Relaxed surfaces of GdNi4Al (Cmmm)

Miller indices refer to the conventional cell with roughly a = 5.0 Å, b = 8.4 Å, c = 4.0 Å. A slab's termination, or an adsorbate's site, needn't be the most stable one. Unless it was free, the lattice is the bulk crystal's, which may come from another functional.

A (110) slab (3 Al, 3 Gd and 12 Ni atoms, net moment 21.2 μB), relaxed in r2SCAN with the first 6 atoms held:
18
Lattice="3.9864 0 0 0 4.8869 0 0 0 26.8456" pbc="T T F"
Ni 0 2.388 11.986
Ni 1.993 1.165 12.712
Al 1.993 3.608 12.712
Ni 0 4.828 13.438
Gd 0 2.33 14.86
Ni 1.993 4.773 14.86
Ni 0 4.839 7.967
Al 1.993 1.329 8.275
Ni 1.993 3.793 8.605
Ni 0 2.487 9.004
Gd 0 0.02 10.565
Ni 1.993 2.434 10.556
Ni 0 4.713 16.313
Al 1.993 1.042 16.986
Ni 1.993 3.513 17.068
Ni 0 2.279 17.748
Ni 1.993 2.115 19.064
Gd 0 4.685 19.104

A (010) slab (3 Al, 3 Gd and 12 Ni atoms, net moment 20.3 μB), relaxed in r2SCAN with the first 6 atoms held:
18
Lattice="3.9864 0 0 0 4.9992 0 0 0 26.5578" pbc="T T F"
Ni 0 2.5 11.889
Ni 1.993 1.25 12.569
Ni 1.993 3.749 12.569
Ni 0 0 13.249
Al 1.993 0 14.669
Gd 0 2.5 14.669
Ni 0 0 7.935
Ni 1.993 1.2 8.474
Ni 1.993 3.799 8.474
Ni 0 2.5 8.733
Al 1.993 2.5 10.438
Gd 0 0 10.481
Ni 0 0 16.083
Ni 1.993 1.229 16.798
Ni 1.993 3.77 16.798
Ni 0 2.5 17.476
Gd 0 0 18.74
Al 1.993 2.5 18.852

A (100) slab (10 Al, 10 Gd and 40 Ni atoms, net moment 70.1 μB), relaxed in r2SCAN:
60
Lattice="7.9727 0 0 0 8.3985 0 0 0 27.878" pbc="T T F"
Ni 5.98 1.842 7.977
Ni 5.98 6.557 7.977
Al 5.98 4.199 8.732
Gd 4.038 0 8.947
Gd 7.921 0 8.947
Al 1.993 4.199 8.854
Ni 4.01 2.844 9.078
Ni 7.949 2.844 9.078
Ni 4.01 5.554 9.078
Ni 7.949 5.554 9.078
Ni 1.993 2.095 10.149
Ni 1.993 6.303 10.149
Ni 5.98 2.079 10.242
Ni 5.98 6.319 10.242
Al 1.993 0 11.399
Ni 0.009 1.404 11.406
Ni 3.977 1.404 11.406
Ni 0.009 6.995 11.406
Ni 3.977 6.995 11.406
Al 5.98 0 11.473
Gd 3.996 4.199 11.451
Gd 7.963 4.199 11.451
Ni 1.993 2.102 12.668
Ni 5.98 2.096 12.705
Ni 1.993 6.297 12.668
Ni 5.98 6.302 12.705
Gd 0 0 13.939
Gd 3.986 0 13.939
Ni 0 2.78 13.939
Ni 3.986 2.78 13.939
Al 1.993 4.199 13.924
Ni 0 5.618 13.939
Ni 3.986 5.618 13.939
Al 5.98 4.199 13.953
Ni 1.993 2.096 15.173
Ni 5.98 2.102 15.21
Ni 1.993 6.302 15.173
Ni 5.98 6.297 15.21
Al 1.993 0 16.405
Gd 0.01 4.199 16.427
Gd 3.976 4.199 16.427
Al 5.98 0 16.479
Ni 3.996 1.404 16.472
Ni 7.963 1.404 16.472
Ni 3.996 6.995 16.472
Ni 7.963 6.995 16.472
Ni 1.993 2.079 17.636
Ni 1.993 6.319 17.636
Ni 5.98 2.095 17.729
Ni 5.98 6.303 17.729
Ni 0.024 2.844 18.8
Ni 3.962 2.844 18.8
Ni 0.024 5.554 18.8
Ni 3.962 5.554 18.8
Gd 0.052 0 18.93
Gd 3.935 0 18.93
Al 5.98 4.199 19.024
Al 1.993 4.199 19.146
Ni 1.993 1.842 19.901
Ni 1.993 6.557 19.901

A (131) slab (10 Al, 10 Gd and 40 Ni atoms, net moment 69 μB), relaxed in r2SCAN:
60
Lattice="6.394 0 0 -1.062 12.5683 0 0 0 25.7935" pbc="T T F"
Ni 6.042 0.366 8.063
Ni 1.89 0.159 8.743
Gd 3.987 2.247 8.742
Al 0.742 2.36 8.7
Al 0.217 8.599 8.739
Ni 1.324 6.465 8.786
Gd 3.383 8.602 8.783
Ni 5.298 10.686 8.817
Ni 3.105 11.791 8.834
Ni 5.823 4.508 8.872
Ni 3.647 5.528 8.854
Ni 1.724 4.301 9.715
Ni 1.167 10.573 9.735
Al 3.175 0 10.819
Gd 6.377 0.032 10.809
Ni 2.011 2.129 10.787
Ni -0.238 3.164 10.805
Ni 3.916 4.135 10.773
Al 2.65 6.293 10.824
Ni 1.461 8.414 10.826
Ni 5.588 9.388 10.806
Ni 3.37 10.416 10.795
Gd 5.854 6.31 10.858
Ni 4.199 1.977 11.834
Ni 3.655 8.248 11.858
Ni 2.223 0.833 12.887
Ni 0.02 1.877 12.871
Gd 1.954 3.965 12.897
Al 5.151 3.965 12.897
Ni 3.889 6.054 12.923
Ni 1.686 7.098 12.906
Ni -0.527 8.15 12.898
Gd 1.423 10.25 12.897
Al 4.62 10.25 12.897
Ni 3.374 12.349 12.895
Ni -0.808 12.252 13.935
Ni -0.29 5.954 13.959
Gd 4.449 1.621 14.936
Al 1.259 1.638 14.969
Ni -0.008 3.795 15.02
Ni 4.147 4.767 14.989
Ni 1.898 5.802 15.007
Al 0.734 7.931 14.974
Gd 3.925 7.899 14.984
Ni -0.523 10.084 14.998
Ni 3.652 11.111 14.987
Ni 1.385 12.085 14.967
Ni 2.184 3.63 16.079
Ni 1.68 9.927 16.058
Ni 0.261 2.403 16.939
Ni 4.479 3.423 16.922
Ni 2.584 1.466 17.007
Ni -0.258 8.709 16.96
Ni 3.943 9.813 16.977
Gd -0.536 11.897 17.011
Al 3.167 5.571 17.093
Gd -0.079 5.684 17.051
Ni 2.018 7.772 17.051
Al 2.63 11.9 17.054
Ni 4.261 7.565 17.731

A (201) slab (10 Al, 10 Gd and 40 Ni atoms, net moment 69 μB), relaxed in r2SCAN:
60
Lattice="6.3066 0 0 -1.4288 12.5319 0 0 0 25.9685" pbc="T T F"
Al -1.268 12.395 7.765
Gd 0.986 10.31 8.722
Ni 2.091 0.732 8.841
Gd 1.715 4.158 8.756
Ni 4.402 10.354 8.83
Ni 0.019 1.953 8.888
Ni 5.077 4.12 8.896
Ni 3.753 6.088 8.886
Ni 1.403 7.024 8.879
Ni -0.733 8.076 8.898
Ni 2.967 12.288 8.897
Al 4.038 2.037 9.657
Al 3.31 8.302 9.702
Ni 1.855 2.155 10.775
Ni 3.678 4.172 10.826
Ni 1.143 8.39 10.825
Ni 2.962 10.455 10.777
Ni 3.126 0.027 10.881
Gd 6.302 0.01 10.893
Ni 5.934 3.157 10.896
Ni 2.428 6.266 10.886
Gd 5.582 6.269 10.908
Ni 5.221 9.41 10.871
Al 1.536 4.26 11.93
Al 0.817 10.526 11.904
Ni 1.936 0.173 12.979
Ni 0.634 2.249 12.984
Gd 3.787 2.249 12.984
Ni 5.638 4.324 12.989
Ni 3.43 5.381 12.999
Ni 1.227 6.449 12.99
Ni -0.081 8.515 12.984
Gd 3.072 8.515 12.984
Ni 4.917 10.58 12.979
Ni 2.715 11.649 12.969
Al 6.038 0.237 14.039
Al 5.327 6.504 14.065
Ni 3.895 0.325 15.142
Ni 1.639 1.34 15.072
Gd 1.271 4.488 15.076
Ni 4.448 4.471 15.088
Ni 0.924 7.62 15.098
Ni 5.002 8.64 15.144
Gd 0.563 10.76 15.061
Ni 3.717 10.764 15.082
Ni 5.719 2.343 15.194
Ni 3.182 6.575 15.192
Al 3.535 2.461 16.311
Al 2.835 8.728 16.266
Ni 2.497 0.378 17.072
Ni 1.248 2.545 17.081
Ni 5.483 3.766 17.127
Ni 3.178 4.741 17.071
Ni 1.742 6.676 17.138
Ni 0.571 8.953 17.071
Ni 4.742 10.005 17.089
Ni 2.392 10.942 17.082
Gd 5.858 0.34 17.213
Gd 5.158 6.719 17.247
Al 1.106 4.634 18.203

A (221) slab (12 Al, 12 Gd and 48 Ni atoms, net moment 82.8 μB), relaxed in r2SCAN:
72
Lattice="9.3512 0 0 -2.4351 9.4655 0 0 0 26.7252" pbc="T T F"
Gd 0.143 0.063 7.886
Ni 3.405 3.371 8.529
Ni 2.131 8.143 8.534
Al 5.816 2.842 8.552
Al 4.548 7.559 8.581
Ni 1.152 2.61 8.711
Ni -0.204 7.681 8.739
Ni 6.309 0.457 8.753
Ni 5.042 5.217 8.803
Ni 8.067 2.046 9.035
Ni 6.839 6.849 9.007
Gd 2.208 5.62 9.521
Gd 3.438 0.881 9.591
Ni 6.883 4.386 10.09
Ni 5.638 9.086 10.177
Al -0.194 3.707 10.429
Ni -0.795 6.069 10.532
Ni 0.45 1.306 10.563
Ni 4.535 3.679 10.558
Al -1.411 8.409 10.593
Ni 3.297 8.402 10.553
Ni 2.163 3.056 10.818
Ni 0.958 7.746 10.83
Gd 6.788 1.768 11.462
Gd 5.57 6.469 11.458
Ni 2.097 0.471 12.146
Ni 0.894 5.2 12.058
Ni 3.826 2.179 12.414
Al 3.209 4.548 12.418
Ni 7.894 4.548 12.389
Ni 2.601 6.907 12.413
Al 2.002 9.275 12.423
Ni 6.654 9.286 12.422
Ni 4.331 8.618 12.735
Ni 5.551 3.888 12.751
Gd 0.824 2.652 13.346
Gd -0.352 7.327 13.379
Ni 5.492 1.361 13.991
Ni 4.272 6.091 13.974
Ni 3.17 0.692 14.303
Al 7.822 0.704 14.302
Ni 7.223 3.071 14.312
Ni 1.93 5.431 14.337
Al 6.614 5.431 14.307
Ni 5.997 7.8 14.311
Ni 0.81 0.043 14.58
Ni -0.421 4.779 14.667
Gd 4.254 3.51 15.267
Gd 3.036 8.211 15.263
Ni -0.486 2.233 15.895
Ni -1.691 6.923 15.908
Al 1.883 1.57 16.132
Ni 6.527 1.577 16.172
Ni 1.267 3.91 16.194
Ni 5.289 6.3 16.167
Ni 0.022 8.673 16.162
Al 0.666 6.272 16.296
Ni 4.185 0.892 16.548
Ni 2.941 5.593 16.635
Gd 6.385 9.098 17.134
Gd 7.616 4.359 17.205
Ni 2.984 3.13 17.719
Ni 1.757 7.933 17.69
Ni 4.782 4.762 17.922
Ni 5.95 0.056 17.972
Ni 0.676 2.298 17.986
Ni -0.68 7.368 18.014
Al 5.276 2.42 18.144
Ni 7.693 1.836 18.191
Ni 6.419 6.608 18.196
Al 4.007 7.137 18.173
Gd 2.764 0.45 18.839

A (041) slab (12 Al, 12 Gd and 48 Ni atoms, net moment 82.7 μB), relaxed in r2SCAN:
72
Lattice="9.3512 0 0 2.6726 9.6346 0 0 0 26.5262" pbc="T T F"
Gd 9.009 0.097 7.912
Ni 4.687 1.297 8.418
Ni 6 6.112 8.422
Al 2.363 1.939 8.638
Al 3.688 6.757 8.635
Ni 7.011 1.991 8.77
Ni 7.632 4.316 8.756
Ni 8.331 6.82 8.751
Ni 9 9.133 8.767
Ni 9.365 2.644 8.962
Ni 10.676 7.357 8.955
Gd 4.811 3.859 9.547
Gd 6.143 8.667 9.52
Ni 9.542 5.136 9.964
Ni 8.07 0.357 10.261
Ni 1.073 0.989 10.439
Ni 3.084 8.234 10.441
Al 5.737 1.001 10.532
Ni 1.767 3.411 10.468
Ni 2.432 5.8 10.471
Al 7.131 5.806 10.513
Ni 3.408 1.64 10.821
Ni 4.764 6.469 10.807
Gd 8.141 2.951 11.394
Gd 9.473 7.726 11.384
Ni 4.83 9.036 11.945
Ni 3.496 4.218 11.989
Ni 4.481 0.046 12.345
Ni 5.817 4.872 12.343
Al 10.487 4.868 12.305
Ni 6.492 7.28 12.335
Al 9.196 0.049 12.362
Ni 5.146 2.468 12.354
Ni 6.823 0.696 12.682
Ni 8.153 5.523 12.691
Gd 2.187 1.999 13.269
Gd 3.512 6.797 13.257
Ni 6.896 3.272 13.835
Ni 8.227 8.099 13.844
Ni 8.558 1.515 14.191
Al 4.563 3.927 14.221
Ni 9.233 3.923 14.184
Ni 9.904 6.328 14.172
Al 5.854 8.746 14.164
Ni 10.569 8.75 14.181
Ni 2.203 4.577 14.538
Ni 3.541 9.394 14.582
Gd 5.576 1.069 15.142
Gd 6.909 5.844 15.132
Ni 0.935 2.326 15.719
Ni 2.29 7.155 15.705
Al 7.919 2.99 16.013
Al 9.313 7.794 15.994
Ni 2.615 0.561 16.086
Ni 3.267 2.995 16.056
Ni 3.932 5.384 16.058
Ni 4.626 7.806 16.087
Ni 6.98 8.438 16.265
Ni 5.508 3.659 16.562
Gd 8.907 0.128 17.006
Gd 10.239 4.936 16.979
Ni 4.374 1.438 17.571
Ni 5.685 6.151 17.564
Ni 6.719 1.975 17.775
Ni 7.418 4.479 17.77
Ni 8.039 6.805 17.756
Ni 8.723 9.297 17.759
Al 2.011 2.038 17.891
Al 3.335 6.856 17.888
Ni 9.05 2.683 18.104
Ni 10.363 7.498 18.108
Gd 6.041 8.698 18.614
